Relaxed structures: Fm-3m KF(100) on R-3m CdCN2(01-12)

4 cells of KF(100) on 3 of CdCN2(01-12), with [001] along [01-1-1]; the film is strained by +0.4% and −0.1% in the plane and +0.2% along its normal. The learned potential PET-MAD placed the film on the substrate, for up to three pairs of terminations. DFT then relaxed up to 6 Å on each side of the interface, with the rest of the substrate held and the rest of the film rigid, and the same atoms of each slab alone.

The interface (21 C, 21 Cd, 28 F, 28 K and 42 N atoms), relaxed in r2SCAN+rVV10:
140
Lattice="0 5.2726 0 -10.5986 0 0 0 0 50.4" pbc="T T F"
N -8.829 1.879 7.136
N -5.296 1.879 7.136
N -1.763 1.879 7.136
C -8.829 0.704 7.449
C -5.296 0.704 7.449
C -1.764 0.704 7.449
Cd -10.595 3.27 7.535
Cd -7.062 3.27 7.535
Cd -3.53 3.27 7.535
N -8.83 4.783 7.786
N -5.297 4.783 7.786
N -1.764 4.783 7.786
N -7.067 3.132 9.888
N -3.534 3.132 9.888
N -0.001 3.132 9.888
Cd -8.833 4.621 10.224
Cd -5.3 4.621 10.224
Cd -1.768 4.621 10.224
C -7.066 1.978 10.296
C -3.533 1.978 10.296
C 0 1.978 10.296
N -7.065 0.822 10.703
N -3.532 0.822 10.703
N 0.001 0.822 10.703
N -8.832 4.309 12.585
N -5.299 4.309 12.585
N -1.766 4.309 12.585
Cd -7.066 0.538 13.061
Cd -3.533 0.538 13.061
Cd 0 0.538 13.061
C -8.832 3.175 13.061
C -5.299 3.175 13.061
C -1.766 3.175 13.061
N -8.832 2.04 13.537
N -5.299 2.04 13.537
N -1.766 2.04 13.537
N -7.066 0.22 15.407
N -3.533 0.22 15.407
N 0 0.22 15.407
Cd -8.832 1.722 15.882
Cd -5.299 1.722 15.882
Cd -1.766 1.722 15.882
C -7.066 4.358 15.882
C -3.533 4.358 15.882
C 0 4.358 15.882
N -7.066 3.224 16.358
N -3.533 3.224 16.358
N 0 3.224 16.358
N -8.832 1.403 18.228
N -5.299 1.403 18.228
N -1.766 1.403 18.228
C -8.832 0.269 18.704
C -5.299 0.269 18.704
C -1.766 0.269 18.704
Cd -7.066 2.905 18.704
Cd -3.533 2.905 18.704
Cd 0 2.905 18.704
N -8.832 4.407 19.18
N -5.299 4.407 19.18
N -1.766 4.407 19.18
N -7.054 2.637 21.058
N -3.533 2.585 21.085
N -0.013 2.637 21.058
C -7.048 1.477 21.454
C -0.019 1.476 21.454
Cd -8.833 4.113 21.484
C -3.533 1.45 21.562
Cd -5.262 4.095 21.56
Cd -1.804 4.095 21.561
N -7.043 0.317 21.852
N -0.023 0.317 21.853
N -3.533 0.321 22.04
N -8.832 3.947 23.885
N -5.335 3.873 23.997
N -1.732 3.872 23.999
Cd -10.589 0.151 24.153
Cd -7.077 0.151 24.151
C -8.832 2.751 24.213
C -5.357 2.688 24.361
C -1.71 2.687 24.363
Cd -3.534 0.083 24.49
N -8.833 1.584 24.552
N -5.353 1.522 24.72
N -1.715 1.521 24.721
F -3.538 5.216 26.803
K -3.54 2.627 27.173
K -8.839 2.693 27.338
F -8.839 0.041 27.405
K -6.198 0.143 27.395
K -0.881 0.143 27.395
F -6.175 2.802 27.529
F -0.905 2.802 27.529
F -3.541 2.674 29.931
K -3.541 0.041 29.995
K -8.84 0.062 30.003
F -6.151 0.093 30.019
F -0.931 0.092 30.019
F -8.841 2.696 30.031
K -6.2 2.727 30.046
K -0.882 2.726 30.046
F -8.841 0.069 32.656
K -6.191 0.069 32.656
F -3.542 0.069 32.656
K -0.892 0.069 32.656
K -8.841 2.705 32.656
F -6.191 2.705 32.656
K -3.542 2.705 32.656
F -0.892 2.705 32.656
K -8.841 0.069 35.3
F -6.191 0.069 35.3
K -3.542 0.069 35.3
F -0.892 0.069 35.3
F -8.841 2.705 35.3
K -6.191 2.705 35.3
F -3.542 2.705 35.3
K -0.892 2.705 35.3
F -8.841 0.069 37.943
K -6.191 0.069 37.943
F -3.542 0.069 37.943
K -0.892 0.069 37.943
K -8.841 2.705 37.943
F -6.191 2.705 37.943
K -3.542 2.705 37.943
F -0.892 2.705 37.943
K -8.832 0.076 40.587
F -6.19 0.073 40.599
K -3.533 0.076 40.587
F -0.891 0.073 40.599
F -8.84 2.709 40.599
K -6.182 2.713 40.587
F -3.541 2.709 40.599
K -0.883 2.713 40.587
F -8.843 0.067 43.211
K -6.192 0.069 43.233
F -3.544 0.067 43.211
K -0.893 0.069 43.233
K -8.842 2.705 43.233
F -6.193 2.704 43.211
K -3.543 2.705 43.233
F -0.894 2.704 43.211

The strained slab of Fm-3m KF(100) alone (28 F and 28 K atoms), relaxed in r2SCAN+rVV10:
56
Lattice="0 5.2726 0 -10.5986 0 0 0 0 30.24" pbc="T T F"
F -8.843 0.069 7.204
K -6.193 0.07 7.186
F -3.544 0.069 7.204
K -0.893 0.07 7.186
K -8.842 2.706 7.186
F -6.193 2.706 7.204
K -3.543 2.706 7.186
F -0.894 2.706 7.204
K -8.842 0.07 9.835
F -6.193 0.07 9.827
K -3.543 0.07 9.835
F -0.894 0.07 9.827
F -8.843 2.706 9.827
K -6.192 2.706 9.835
F -3.544 2.706 9.827
K -0.893 2.706 9.835
F -8.842 0.07 12.477
K -6.192 0.07 12.477
F -3.543 0.07 12.477
K -0.893 0.07 12.477
K -8.842 2.706 12.477
F -6.192 2.706 12.477
K -3.543 2.706 12.477
F -0.893 2.706 12.477
K -8.842 0.07 15.12
F -6.192 0.07 15.12
K -3.543 0.07 15.12
F -0.893 0.07 15.12
F -8.842 2.706 15.12
K -6.192 2.706 15.12
F -3.543 2.706 15.12
K -0.893 2.706 15.12
F -8.842 0.07 17.764
K -6.192 0.07 17.764
F -3.543 0.07 17.764
K -0.893 0.07 17.764
K -8.842 2.706 17.764
F -6.192 2.706 17.764
K -3.543 2.706 17.764
F -0.893 2.706 17.764
K -8.833 0.077 20.408
F -6.191 0.074 20.42
K -3.533 0.077 20.408
F -0.892 0.074 20.42
F -8.841 2.71 20.42
K -6.183 2.713 20.408
F -3.542 2.71 20.42
K -0.884 2.713 20.408
F -8.844 0.068 23.032
F -3.545 0.068 23.032
F -6.194 2.704 23.032
F -0.895 2.704 23.032
K -6.193 0.069 23.054
K -0.894 0.069 23.054
K -8.843 2.705 23.054
K -3.543 2.705 23.054
